Relaxed point defects in CsPrSe2 (R-3m)

Each is one defect in a periodic cell, named by the atoms that it adds and removes. Nearby atoms may have rearranged, and its site needn't be the most stable one. Unless it was free, the lattice is the bulk crystal's, which may come from another functional.

One interstitial Ga atom (Cs12GaPr12Se24, charge +3), loosely relaxed in r2SCAN+rVV10:
49
Lattice="-8.7694 2.5315 -8.3494 -2.1923 -8.8602 -8.3494 -10.9617 1.2657 8.3494" pbc="T T T"
Pr -10.968 -3.863 -12.465
Se -10.956 -6.329 -10.903
Se -6.632 -6.295 -10.854
Se -8.762 -2.598 -10.851
Se -13.174 -2.624 -10.846
Cs -17.481 -5.053 -8.329
Cs -13.181 -5.121 -8.328
Cs -8.808 -5.089 -8.301
Cs -15.372 -1.282 -8.318
Cs -10.944 -1.281 -8.325
Cs -8.764 2.523 -8.326
Se -8.832 -7.6 -5.782
Se -4.35 -7.542 -5.8
Se -10.993 -3.856 -5.772
Se -19.748 -3.815 -5.766
Se -15.342 -3.782 -5.774
Se -6.618 -3.827 -5.78
Se -13.129 0.012 -5.831
Se -8.706 -0.003 -5.806
Pr -6.609 -6.391 -4.196
Pr -17.54 -2.533 -4.176
Pr -13.132 -2.471 -4.196
Pr -8.826 -2.528 -4.194
Pr -15.282 1.256 -4.195
Pr -10.942 1.27 -4.241
Pr -10.89 -6.302 -4.083
Pr -6.638 1.28 -4.117
Pr -15.32 -5.996 -3.952
Pr -4.712 -2.717 -3.964
Se -2.203 -1.28 -2.715
Se -8.771 -5.063 -2.551
Se -15.357 -1.273 -2.596
Se -10.944 -1.243 -2.6
Se -13.118 2.526 -2.601
Se -13.085 -4.994 -2.489
Se -6.661 -1.242 -2.484
Se -17.445 2.543 -2.476
Cs -13.158 -0.005 -0.297
Cs -10.918 -3.759 0.022
Cs -15.356 -3.721 0.036
Cs -17.479 -0.05 0.029
Cs -8.825 -0.002 0.022
Cs -4.395 0.016 0.025
Se -8.746 -2.541 2.57
Se -13.156 -2.338 2.594
Se -15.176 1.163 2.588
Se -11.155 1.152 2.591
Ga -13.171 -0.014 3.151
Pr -10.648 -1.418 4.391

One interstitial Ga atom (Cs12GaPr12Se24, charge -1), relaxed in r2SCAN+rVV10:
49
Lattice="-8.7694 2.5315 -8.3494 -2.1923 -8.8602 -8.3494 -10.9617 1.2657 8.3494" pbc="T T T"
Pr -10.983 -3.814 -12.523
Se -10.955 -6.323 -10.896
Se -6.6 -6.337 -10.942
Se -8.79 -2.538 -10.938
Se -13.154 -2.617 -10.829
Cs -4.385 -5.355 -8.531
Cs -6.807 -1.13 -8.524
Cs -8.73 -5.041 -8.358
Cs -17.536 -5.113 -8.344
Cs -13.143 -5.092 -8.335
Cs -21.862 -5.03 -8.345
Cs -15.356 -1.268 -8.334
Cs -10.975 -1.273 -8.344
Se -8.758 -7.598 -5.823
Se -4.389 -7.603 -5.814
Se -19.768 -3.816 -5.815
Se -15.344 -3.821 -5.829
Se -10.958 -3.789 -5.824
Se -6.551 -3.779 -5.791
Se -13.151 0 -5.802
Se -8.778 -0.003 -5.817
Pr -15.329 -6.344 -4.179
Pr -10.926 -6.309 -4.214
Pr -6.571 -6.316 -4.182
Pr -17.544 -2.534 -4.214
Pr -13.159 -2.533 -4.194
Pr -8.754 -2.532 -4.181
Pr -15.35 1.259 -4.193
Pr -10.954 1.269 -4.205
Pr -6.601 1.256 -4.177
Pr -4.375 -2.52 -3.851
Se -13.105 -5.064 -2.596
Se -15.365 -1.278 -2.601
Se -10.934 -1.272 -2.592
Se -17.517 2.573 -2.596
Se -13.148 2.562 -2.593
Se -8.764 -5.058 -2.538
Se -6.653 -1.216 -2.472
Se -2.103 -1.207 -2.431
Cs -12.95 0.124 -0.166
Cs -11.004 -3.767 0.005
Cs -8.793 0.025 0.015
Cs -4.398 -0.007 0.006
Ga -15.369 -1.301 1.504
Se -8.79 -2.516 2.523
Se -10.956 1.269 2.547
Se -13.183 -2.505 2.617
Se -15.337 1.222 2.622
Pr -10.971 -1.24 4.173

One interstitial Ga atom (Cs12GaPr12Se24, atomic moments summing to 0.5 μB), loosely relaxed in r2SCAN+rVV10:
49
Lattice="-8.7694 2.5315 -8.3494 -2.1923 -8.8602 -8.3494 -10.9617 1.2657 8.3494" pbc="T T T"
Pr -10.983 -3.815 -12.528
Se -6.6 -6.345 -10.95
Se -8.797 -2.54 -10.95
Se -10.961 -6.328 -10.911
Se -13.156 -2.62 -10.826
Cs -4.389 -5.348 -8.518
Cs -6.821 -1.134 -8.517
Cs -8.714 -5.031 -8.355
Cs -17.538 -5.122 -8.346
Cs -13.14 -5.091 -8.332
Cs -21.867 -5.031 -8.336
Cs -15.374 -1.28 -8.322
Cs -10.965 -1.276 -8.333
Se -8.75 -7.586 -5.822
Se -4.389 -7.601 -5.802
Se -19.756 -3.81 -5.809
Se -15.349 -3.826 -5.814
Se -10.945 -3.786 -5.822
Se -6.521 -3.764 -5.776
Se -13.154 0 -5.813
Se -8.776 -0.002 -5.802
Pr -15.332 -6.343 -4.182
Pr -10.922 -6.306 -4.214
Pr -6.574 -6.323 -4.179
Pr -17.546 -2.535 -4.207
Pr -13.159 -2.529 -4.203
Pr -8.761 -2.532 -4.179
Pr -15.347 1.259 -4.202
Pr -10.962 1.265 -4.21
Pr -6.602 1.257 -4.179
Pr -4.375 -2.524 -3.826
Se -13.117 -5.067 -2.609
Se -15.358 -1.273 -2.606
Se -10.939 -1.275 -2.6
Se -17.525 2.565 -2.609
Se -13.152 2.557 -2.599
Se -8.76 -5.057 -2.546
Se -6.655 -1.22 -2.473
Se -2.102 -1.212 -2.443
Cs -12.926 0.134 -0.161
Cs -11.012 -3.767 0.004
Cs -8.79 0.028 0.018
Cs -4.395 0.003 0.016
Ga -15.355 -1.278 1.476
Se -8.796 -2.519 2.536
Se -13.21 -2.495 2.602
Se -15.342 1.195 2.606
Se -10.953 1.272 2.562
Pr -10.969 -1.245 4.167

One interstitial Ga atom (Cs12GaPr12Se24, charge +2, atomic moments summing to 0.6 μB), relaxed in r2SCAN+rVV10:
49
Lattice="-8.7694 2.5315 -8.3494 -2.1923 -8.8602 -8.3494 -10.9617 1.2657 8.3494" pbc="T T T"
Pr -10.962 -3.848 -12.479
Se -10.969 -6.328 -10.9
Se -6.604 -6.306 -10.861
Se -13.17 -2.611 -10.851
Se -8.759 -2.578 -10.858
Cs -17.498 -5.058 -8.325
Cs -13.162 -5.103 -8.327
Cs -8.815 -5.097 -8.312
Cs -4.402 -5.007 -8.316
Cs -15.371 -1.286 -8.314
Cs -10.947 -1.279 -8.328
Cs -6.547 -1.319 -8.321
Cs -8.764 2.523 -8.329
Se -8.794 -7.611 -5.781
Se -4.365 -7.554 -5.793
Se -19.737 -3.799 -5.766
Se -15.343 -3.791 -5.773
Se -10.987 -3.823 -5.774
Se -6.622 -3.829 -5.77
Se -13.138 0.004 -5.815
Se -8.734 -0.012 -5.794
Pr -6.618 -6.384 -4.174
Pr -17.535 -2.536 -4.162
Pr -13.134 -2.489 -4.182
Pr -8.83 -2.541 -4.175
Pr -15.291 1.261 -4.184
Pr -10.939 1.275 -4.221
Pr -10.913 -6.31 -4.111
Pr -6.619 1.282 -4.134
Pr -15.317 -6.087 -4.007
Pr -4.669 -2.69 -3.985
Se -15.35 -1.27 -2.577
Se -2.203 -1.29 -2.645
Se -10.952 -1.244 -2.579
Se -13.125 2.523 -2.578
Se -8.76 -5.059 -2.536
Se -13.11 -5.012 -2.496
Se -6.654 -1.244 -2.493
Se -17.463 2.534 -2.485
Cs -13.151 0.006 -0.257
Cs -10.932 -3.768 0.023
Cs -8.792 0.002 0.019
Cs -4.383 0.01 0.021
Se -8.748 -2.543 2.577
Se -13.19 -2.418 2.587
Se -15.338 1.181 2.579
Se -10.931 1.242 2.572
Ga -13.15 0.029 3.08
Pr -10.708 -1.377 4.354

One interstitial Ga atom (Cs23GaPr23Se46, charge +1), relaxed in r2SCAN+rVV10:
93
Lattice="-13.154 2.5315 -8.3494 -10.9617 -11.3917 0 -13.154 5.063 8.3494" pbc="T T T"
Cs -24.058 -8.823 -8.306
Se -26.301 -7.59 -5.785
Se -21.895 -7.588 -5.795
Se -24.118 -3.787 -5.816
Se -19.73 -3.825 -5.794
Se -15.33 -3.831 -5.8
Se -17.542 -0.008 -5.792
Se -13.143 -0.001 -5.793
Pr -28.5 -6.336 -4.173
Pr -24.1 -6.316 -4.209
Pr -19.726 -6.33 -4.166
Pr -15.335 -6.342 -4.173
Pr -17.534 -2.559 -4.211
Pr -26.305 -2.525 -4.196
Pr -21.934 -2.534 -4.191
Pr -13.144 -2.542 -4.197
Pr -19.73 1.269 -4.18
Pr -15.355 1.269 -4.178
Pr -10.97 1.27 -4.18
Pr -6.611 1.27 -4.129
Se -15.335 -8.889 -2.568
Se -21.928 -5.068 -2.562
Se -17.526 -5.072 -2.559
Se -13.136 -5.074 -2.573
Se -30.71 -5.043 -2.589
Se -26.298 -5.028 -2.596
Se -24.112 -1.25 -2.566
Se -19.745 -1.289 -2.605
Se -15.322 -1.295 -2.607
Se -21.962 2.532 -2.606
Se -17.544 2.529 -2.558
Se -13.135 2.533 -2.591
Se -19.736 -8.863 -2.543
Se -28.497 -1.288 -2.545
Se -10.981 -1.26 -2.545
Se -6.656 -1.233 -2.425
Cs -17.532 -0.311 -0.177
Cs -20 3.937 -0.171
Cs -15.073 3.967 -0.159
Cs -21.889 -7.593 -0.007
Cs -17.527 -7.605 0
Cs -13.149 -7.603 -0.005
Cs -8.761 -7.59 -0.001
Cs -28.497 -3.876 -0.023
Cs -32.896 -3.76 -0.01
Cs -19.739 -3.826 -0.024
Cs -15.316 -3.835 -0.023
Cs -10.978 -3.787 -0.004
Cs -24.084 -3.747 -0.019
Cs -30.679 -0.087 0.043
Cs -26.294 -0.021 -0.006
Cs -21.845 0.036 -0.035
Cs -13.231 0.045 -0.021
Cs -8.842 0.031 0.047
Cs -24.154 3.798 -0.02
Cs -6.634 -3.835 0.08
Cs -4.392 0.052 0.083
Cs -28.459 3.767 0.077
Ga -17.532 2.53 1.397
Se -19.735 -6.322 2.539
Se -15.342 -6.33 2.545
Se -13.193 -2.497 2.545
Se -24.066 1.268 2.541
Se -24.099 -6.321 2.586
Se -30.678 -2.584 2.576
Se -26.302 -2.568 2.552
Se -21.887 -2.511 2.551
Se -17.532 -2.527 2.584
Se -8.789 -2.524 2.558
Se -11.018 1.286 2.558
Se -6.594 1.272 2.564
Se -21.919 5.057 2.585
Se -19.582 1.351 2.656
Se -15.49 1.352 2.665
Se -17.531 4.891 2.66
Pr -8.782 2.54 4.139
Pr -21.9 -5.054 4.171
Pr -17.528 -5.078 4.159
Pr -26.26 -5.049 4.208
Pr -24.103 -1.262 4.159
Pr -19.719 -1.302 4.207
Pr -15.354 -1.308 4.22
Pr -10.979 -1.268 4.16
Pr -21.955 2.557 4.215
Pr -13.125 2.563 4.216
Pr -17.539 2.527 4.652
Se -24.093 -3.787 5.786
Se -19.721 -3.803 5.796
Se -21.907 0.004 5.773
Se -13.178 0.014 5.777
Se -10.945 3.811 5.799
Se -17.543 -0.091 5.921
Se -15.273 3.844 5.918

One interstitial Ga atom (Cs12GaPr12Se24, charge +3), relaxed in HSE06:
49
Lattice="-8.7694 2.5315 -8.3494 -2.1923 -8.8602 -8.3494 -10.9617 1.2657 8.3494" pbc="T T T"
Cs -10.947 -6.325 -16.656
Pr -10.973 -3.88 -12.46
Se -10.961 -6.331 -10.933
Se -6.628 -6.296 -10.884
Se -13.177 -2.624 -10.878
Se -8.762 -2.599 -10.884
Cs -17.485 -5.05 -8.338
Cs -13.179 -5.105 -8.334
Cs -8.803 -5.085 -8.296
Cs -4.398 -4.995 -8.316
Cs -15.366 -1.284 -8.312
Cs -10.948 -1.299 -8.313
Cs -6.522 -1.318 -8.314
Se -4.351 -7.549 -5.767
Se -13.129 0.01 -5.8
Se -8.709 0 -5.77
Se -8.827 -7.595 -5.745
Se -10.987 -3.854 -5.741
Se -19.751 -3.814 -5.727
Se -15.342 -3.777 -5.746
Se -6.622 -3.828 -5.744
Pr -6.607 -6.395 -4.193
Pr -17.537 -2.535 -4.173
Pr -13.126 -2.472 -4.195
Pr -8.838 -2.528 -4.193
Pr -15.275 1.255 -4.195
Pr -10.948 1.268 -4.239
Pr -10.871 -6.282 -4.075
Pr -6.653 1.291 -4.111
Pr -15.32 -5.984 -3.957
Pr -4.715 -2.726 -3.965
Se -2.205 -1.277 -2.714
Se -8.766 -5.063 -2.582
Se -15.351 -1.274 -2.628
Se -10.947 -1.24 -2.633
Se -13.119 2.526 -2.632
Se -13.09 -4.998 -2.518
Se -6.665 -1.247 -2.529
Se -17.447 2.547 -2.519
Cs -13.158 -0.006 -0.341
Cs -10.92 -3.765 0.011
Cs -8.814 -0.006 0.016
Cs -4.403 0.023 0.039
Se -8.745 -2.545 2.603
Se -13.158 -2.333 2.604
Se -11.156 1.149 2.607
Se -15.174 1.157 2.606
Ga -13.169 -0.013 3.17
Pr -10.646 -1.422 4.39

One interstitial Ga atom (Cs12GaPr12Se24, charge +2, atomic moments summing to 0.6 μB), loosely relaxed in HSE06:
49
Lattice="-8.7694 2.5315 -8.3494 -2.1923 -8.8602 -8.3494 -10.9617 1.2657 8.3494" pbc="T T T"
Cs -10.948 -6.331 -16.662
Pr -10.966 -3.861 -12.471
Se -10.977 -6.328 -10.931
Se -6.595 -6.311 -10.893
Se -13.172 -2.609 -10.875
Se -8.759 -2.577 -10.888
Cs -17.504 -5.058 -8.324
Cs -13.16 -5.095 -8.32
Cs -8.804 -5.093 -8.305
Cs -4.403 -5.019 -8.32
Cs -15.366 -1.286 -8.315
Cs -10.95 -1.291 -8.312
Cs -6.561 -1.318 -8.314
Se -4.36 -7.558 -5.759
Se -15.342 -3.784 -5.752
Se -13.137 0.002 -5.783
Se -8.742 -0.005 -5.76
Se -8.784 -7.604 -5.746
Se -19.744 -3.8 -5.728
Se -10.98 -3.823 -5.74
Se -6.63 -3.832 -5.739
Pr -6.613 -6.387 -4.172
Pr -17.531 -2.542 -4.158
Pr -13.134 -2.492 -4.181
Pr -8.837 -2.534 -4.173
Pr -15.284 1.261 -4.185
Pr -10.945 1.27 -4.22
Pr -10.907 -6.303 -4.107
Pr -6.629 1.286 -4.128
Pr -15.311 -6.081 -4.029
Pr -4.696 -2.698 -3.979
Se -2.205 -1.293 -2.696
Se -8.758 -5.059 -2.567
Se -15.346 -1.269 -2.607
Se -10.958 -1.245 -2.606
Se -13.127 2.524 -2.606
Se -13.118 -5.013 -2.525
Se -6.662 -1.247 -2.515
Se -17.456 2.536 -2.512
Cs -13.149 0.011 -0.307
Cs -10.936 -3.772 0.012
Cs -8.779 -0.002 0.026
Cs -4.389 0.015 0.036
Se -8.739 -2.553 2.604
Se -13.193 -2.392 2.615
Se -15.375 1.168 2.609
Se -10.891 1.234 2.598
Ga -13.157 0.046 3.057
Pr -10.68 -1.38 4.352

One interstitial Ga atom (Cs12GaPr12Se24, charge +1), relaxed in HSE06:
49
Lattice="-8.7694 2.5315 -8.3494 -2.1923 -8.8602 -8.3494 -10.9617 1.2657 8.3494" pbc="T T T"
Pr -10.987 -3.836 -12.523
Se -6.597 -6.366 -11.009
Se -8.814 -2.527 -11.01
Se -10.967 -6.332 -10.943
Se -13.154 -2.608 -10.84
Cs -4.394 -5.374 -8.555
Cs -6.85 -1.125 -8.554
Cs -17.54 -5.115 -8.364
Cs -8.717 -5.031 -8.374
Cs -13.13 -5.074 -8.327
Cs -21.878 -5.037 -8.339
Cs -15.407 -1.3 -8.295
Cs -10.957 -1.285 -8.298
Se -8.74 -7.566 -5.782
Se -4.387 -7.596 -5.767
Se -19.75 -3.808 -5.772
Se -15.36 -3.837 -5.779
Se -10.921 -3.786 -5.783
Se -13.159 -0.002 -5.784
Se -8.772 -0.001 -5.768
Se -6.425 -3.709 -5.697
Pr -15.306 -6.331 -4.185
Pr -10.93 -6.31 -4.211
Pr -6.568 -6.346 -4.169
Pr -17.54 -2.532 -4.199
Pr -13.165 -2.531 -4.206
Pr -8.78 -2.514 -4.169
Pr -15.351 1.256 -4.205
Pr -10.963 1.263 -4.212
Pr -6.622 1.264 -4.175
Pr -4.38 -2.528 -3.725
Se -13.122 -5.073 -2.639
Se -8.752 -5.053 -2.612
Se -15.347 -1.267 -2.637
Se -10.943 -1.276 -2.635
Se -17.533 2.564 -2.638
Se -13.152 2.552 -2.636
Se -6.643 -1.227 -2.491
Se -2.116 -1.222 -2.488
Cs -12.888 0.154 -0.199
Cs -11.007 -3.772 -0.016
Cs -8.767 0.026 0.022
Cs -4.399 0.015 0.051
Ga -15.341 -1.265 1.376
Se -8.811 -2.522 2.571
Se -10.954 1.271 2.582
Se -13.302 -2.449 2.66
Se -15.348 1.095 2.663
Pr -10.945 -1.229 4.164

One interstitial Ga atom (Cs12GaPr12Se24, atomic moments summing to 0.5 μB), relaxed in HSE06:
49
Lattice="-8.7694 2.5315 -8.3494 -2.1923 -8.8602 -8.3494 -10.9617 1.2657 8.3494" pbc="T T T"
Pr -10.975 -3.818 -12.519
Se -6.593 -6.341 -10.974
Se -8.789 -2.536 -10.975
Se -10.966 -6.331 -10.937
Se -13.156 -2.621 -10.861
Cs -17.534 -5.096 -8.354
Cs -8.734 -5.042 -8.364
Cs -13.138 -5.071 -8.332
Cs -21.874 -5.036 -8.342
Cs -15.369 -1.277 -8.333
Cs -10.984 -1.27 -8.337
Se -8.754 -7.59 -5.793
Se -4.385 -7.597 -5.774
Se -19.753 -3.81 -5.783
Se -15.347 -3.819 -5.782
Se -10.95 -3.787 -5.794
Se -13.152 0.001 -5.785
Se -8.772 0 -5.775
Se -6.564 -3.789 -5.719
Pr -15.326 -6.341 -4.178
Pr -10.926 -6.308 -4.21
Pr -6.576 -6.333 -4.169
Pr -17.544 -2.534 -4.205
Pr -13.161 -2.527 -4.201
Pr -8.771 -2.529 -4.169
Pr -15.346 1.257 -4.201
Pr -10.963 1.264 -4.207
Pr -6.601 1.265 -4.171
Pr -4.374 -2.523 -3.847
Se -13.119 -5.062 -2.634
Se -8.762 -5.06 -2.574
Se -15.358 -1.273 -2.646
Se -10.951 -1.273 -2.623
Se -13.156 2.544 -2.623
Se -17.522 2.561 -2.634
Se -6.656 -1.221 -2.509
Se -2.101 -1.212 -2.481
Cs -15.349 -4.059 -0.2
Cs -17.764 0.121 -0.2
Cs -12.95 0.118 -0.19
Cs -10.987 -3.776 -0.005
Cs -8.771 0.019 0.017
Cs -4.4 -0.018 0.013
Ga -15.363 -1.28 1.54
Se -13.171 -2.511 2.65
Se -8.789 -2.52 2.568
Se -10.955 1.27 2.578
Se -15.337 1.241 2.652
Pr -10.964 -1.241 4.172

One interstitial Ga atom (Cs12GaPr12Se24, charge -1), relaxed in HSE06:
49
Lattice="-8.7694 2.5315 -8.3494 -2.1923 -8.8602 -8.3494 -10.9617 1.2657 8.3494" pbc="T T T"
Pr -10.98 -3.812 -12.513
Se -6.598 -6.328 -10.962
Se -8.781 -2.543 -10.959
Se -10.958 -6.326 -10.921
Se -13.154 -2.612 -10.857
Cs -21.871 -5.036 -8.351
Cs -8.733 -5.042 -8.365
Cs -17.532 -5.101 -8.348
Cs -13.141 -5.075 -8.344
Cs -10.988 -1.267 -8.349
Se -8.759 -7.603 -5.796
Se -4.383 -7.599 -5.792
Se -19.769 -3.818 -5.789
Se -15.341 -3.824 -5.801
Se -10.962 -3.786 -5.794
Se -13.145 0.005 -5.778
Se -8.774 0.001 -5.797
Se -6.572 -3.792 -5.748
Pr -15.331 -6.349 -4.169
Pr -10.924 -6.308 -4.209
Pr -6.569 -6.321 -4.173
Pr -17.539 -2.53 -4.212
Pr -13.166 -2.527 -4.193
Pr -8.755 -2.527 -4.172
Pr -15.349 1.251 -4.193
Pr -10.956 1.268 -4.201
Pr -6.597 1.256 -4.166
Pr -4.373 -2.518 -3.862
Se -13.107 -5.057 -2.624
Se -8.76 -5.055 -2.56
Se -15.365 -1.277 -2.627
Se -10.945 -1.276 -2.613
Se -17.512 2.568 -2.623
Se -13.157 2.553 -2.614
Se -6.649 -1.219 -2.499
Se -2.103 -1.208 -2.451
Cs -15.349 -4.069 -0.211
Cs -17.754 0.123 -0.205
Cs -12.975 0.108 -0.194
Cs -10.993 -3.769 0.001
Cs -6.583 -3.797 0.006
Cs -8.777 0.019 0.006
Cs -4.401 -0.025 -0.003
Ga -15.376 -1.305 1.54
Se -8.792 -2.512 2.55
Se -10.959 1.268 2.563
Se -13.165 -2.511 2.656
Se -15.334 1.24 2.659
Pr -10.975 -1.24 4.183
